Relaxed structures from a DFT study of Cu on Ir's site in Ir (Fm-3m)

They can include metastable forms and reference structures, such as a clean host or a free molecule. Learned potentials proposed many of the starting structures, and made any amorphous part.

A periodic cell (CuIr215), relaxed in r2SCAN:
216
Lattice="0 11.5368 11.5368 11.5368 0 11.5368 11.5368 11.5368 0" pbc="T T T"
Cu 0 0 0
Ir 1.92 1.92 0
Ir 3.844 3.844 0
Ir 5.768 5.768 0
Ir 7.693 7.693 0
Ir 9.617 9.617 0
Ir 1.92 0 1.92
Ir 0 1.92 1.92
Ir 3.843 1.923 1.923
Ir 1.923 3.843 1.923
Ir 5.77 3.846 1.924
Ir 3.846 5.77 1.924
Ir 7.691 5.767 1.924
Ir 5.767 7.691 1.924
Ir 9.613 7.694 1.923
Ir 7.694 9.613 1.923
Ir 11.537 9.617 1.92
Ir 9.617 11.537 1.92
Ir 3.844 0 3.844
Ir 1.923 1.923 3.843
Ir 5.77 1.924 3.846
Ir 0 3.844 3.844
Ir 3.844 3.844 3.844
Ir 7.691 3.846 3.846
Ir 1.924 5.77 3.846
Ir 5.768 5.768 3.846
Ir 9.613 5.767 3.846
Ir 3.846 7.691 3.846
Ir 7.693 7.693 3.844
Ir 11.537 7.693 3.844
Ir 5.767 9.613 3.846
Ir 9.613 9.613 3.843
Ir 7.693 11.537 3.844
Ir 11.537 11.537 3.83
Ir 5.768 0 5.768
Ir 3.846 1.924 5.77
Ir 7.691 1.924 5.767
Ir 1.924 3.846 5.77
Ir 5.768 3.846 5.768
Ir 9.613 3.846 5.767
Ir 0 5.768 5.768
Ir 3.846 5.768 5.768
Ir 7.691 5.768 5.768
Ir 11.537 5.768 5.768
Ir 1.924 7.691 5.767
Ir 5.768 7.691 5.768
Ir 9.613 7.691 5.77
Ir 13.46 7.691 5.77
Ir 3.846 9.613 5.767
Ir 7.691 9.613 5.77
Ir 11.537 9.614 5.766
Ir 15.383 9.613 5.77
Ir 5.768 11.537 5.768
Ir 9.614 11.537 5.766
Ir 13.459 11.537 5.766
Ir 7.691 13.46 5.77
Ir 11.537 13.459 5.766
Ir 9.613 15.383 5.77
Ir 7.693 0 7.693
Ir 5.767 1.924 7.691
Ir 9.613 1.923 7.694
Ir 3.846 3.846 7.691
Ir 7.693 3.844 7.693
Ir 11.537 3.844 7.693
Ir 1.924 5.767 7.691
Ir 5.768 5.768 7.691
Ir 9.613 5.77 7.691
Ir 13.46 5.77 7.691
Ir 0 7.693 7.693
Ir 3.844 7.693 7.693
Ir 7.691 7.691 7.691
Ir 11.537 7.692 7.692
Ir 15.383 7.691 7.691
Ir 1.923 9.613 7.694
Ir 5.77 9.613 7.691
Ir 9.615 9.615 7.691
Ir 13.459 9.615 7.691
Ir 17.304 9.613 7.691
Ir 3.844 11.537 7.693
Ir 7.692 11.537 7.692
Ir 11.537 11.537 7.69
Ir 15.381 11.537 7.692
Ir 5.77 13.46 7.691
Ir 9.615 13.459 7.691
Ir 13.459 13.459 7.691
Ir 7.691 15.383 7.691
Ir 11.537 15.381 7.692
Ir 9.613 17.304 7.691
Ir 9.617 0 9.617
Ir 7.694 1.923 9.613
Ir 11.537 1.92 9.617
Ir 5.767 3.846 9.613
Ir 9.613 3.843 9.613
Ir 3.846 5.767 9.613
Ir 7.691 5.77 9.613
Ir 11.537 5.766 9.614
Ir 15.383 5.77 9.613
Ir 1.923 7.694 9.613
Ir 5.77 7.691 9.613
Ir 9.615 7.691 9.615
Ir 13.459 7.691 9.615
Ir 17.304 7.691 9.613
Ir 0 9.617 9.617
Ir 3.843 9.613 9.613
Ir 7.691 9.615 9.615
Ir 11.537 9.614 9.614
Ir 15.383 9.615 9.615
Ir 1.92 11.537 9.617
Ir 5.766 11.537 9.614
Ir 9.614 11.537 9.614
Ir 13.46 11.537 9.614
Ir 17.308 11.537 9.614
Ir 7.691 13.459 9.615
Ir 11.537 13.46 9.614
Ir 15.383 13.459 9.615
Ir 5.77 15.383 9.613
Ir 9.615 15.383 9.615
Ir 13.459 15.383 9.615
Ir 7.691 17.304 9.613
Ir 11.537 17.308 9.614
Ir 9.617 1.92 11.537
Ir 7.693 3.844 11.537
Ir 11.537 3.83 11.537
Ir 5.768 5.768 11.537
Ir 9.614 5.766 11.537
Ir 13.459 5.766 11.537
Ir 3.844 7.693 11.537
Ir 7.692 7.692 11.537
Ir 11.537 7.69 11.537
Ir 15.381 7.692 11.537
Ir 1.92 9.617 11.537
Ir 5.766 9.614 11.537
Ir 9.614 9.614 11.537
Ir 13.46 9.614 11.537
Ir 17.308 9.614 11.537
Ir 3.83 11.537 11.537
Ir 7.69 11.537 11.537
Ir 11.537 11.537 11.537
Ir 15.383 11.537 11.537
Ir 19.243 11.537 11.537
Ir 5.766 13.459 11.537
Ir 9.614 13.46 11.537
Ir 13.46 13.46 11.537
Ir 17.308 13.459 11.537
Ir 7.692 15.381 11.537
Ir 11.537 15.383 11.537
Ir 15.381 15.381 11.537
Ir 9.614 17.308 11.537
Ir 13.459 17.308 11.537
Ir 11.537 19.243 11.537
Ir 7.691 5.77 13.46
Ir 11.537 5.766 13.459
Ir 5.77 7.691 13.46
Ir 9.615 7.691 13.459
Ir 13.459 7.691 13.459
Ir 7.691 9.615 13.459
Ir 11.537 9.614 13.46
Ir 15.383 9.615 13.459
Ir 5.766 11.537 13.459
Ir 9.614 11.537 13.46
Ir 13.46 11.537 13.46
Ir 17.308 11.537 13.459
Ir 7.691 13.459 13.459
Ir 11.537 13.46 13.46
Ir 15.383 13.459 13.459
Ir 19.23 13.46 13.46
Ir 9.615 15.383 13.459
Ir 13.459 15.383 13.459
Ir 17.304 15.383 13.46
Ir 21.15 15.38 13.46
Ir 11.537 17.308 13.459
Ir 15.383 17.304 13.46
Ir 13.46 19.23 13.46
Ir 15.38 21.15 13.46
Ir 9.613 5.77 15.383
Ir 7.691 7.691 15.383
Ir 11.537 7.692 15.381
Ir 5.77 9.613 15.383
Ir 9.615 9.615 15.383
Ir 13.459 9.615 15.383
Ir 7.692 11.537 15.381
Ir 11.537 11.537 15.383
Ir 15.381 11.537 15.381
Ir 9.615 13.459 15.383
Ir 13.459 13.459 15.383
Ir 17.304 13.46 15.383
Ir 21.15 13.46 15.38
Ir 11.537 15.381 15.381
Ir 15.383 15.383 15.383
Ir 19.23 15.381 15.381
Ir 13.46 17.304 15.383
Ir 17.305 17.305 15.383
Ir 15.381 19.23 15.381
Ir 13.46 21.15 15.38
Ir 9.613 7.691 17.304
Ir 7.691 9.613 17.304
Ir 11.537 9.614 17.308
Ir 9.614 11.537 17.308
Ir 13.459 11.537 17.308
Ir 11.537 13.459 17.308
Ir 15.383 13.46 17.304
Ir 13.46 15.383 17.304
Ir 17.305 15.383 17.305
Ir 15.383 17.305 17.305
Ir 19.228 17.305 17.305
Ir 17.305 19.228 17.305
Ir 11.537 11.537 19.243
Ir 13.46 13.46 19.23
Ir 15.381 15.381 19.23
Ir 17.305 17.305 19.228
Ir 19.23 19.23 19.23
Ir 21.15 21.15 19.23
Ir 15.38 13.46 21.15
Ir 13.46 15.38 21.15
Ir 21.15 19.23 21.15
Ir 19.23 21.15 21.15
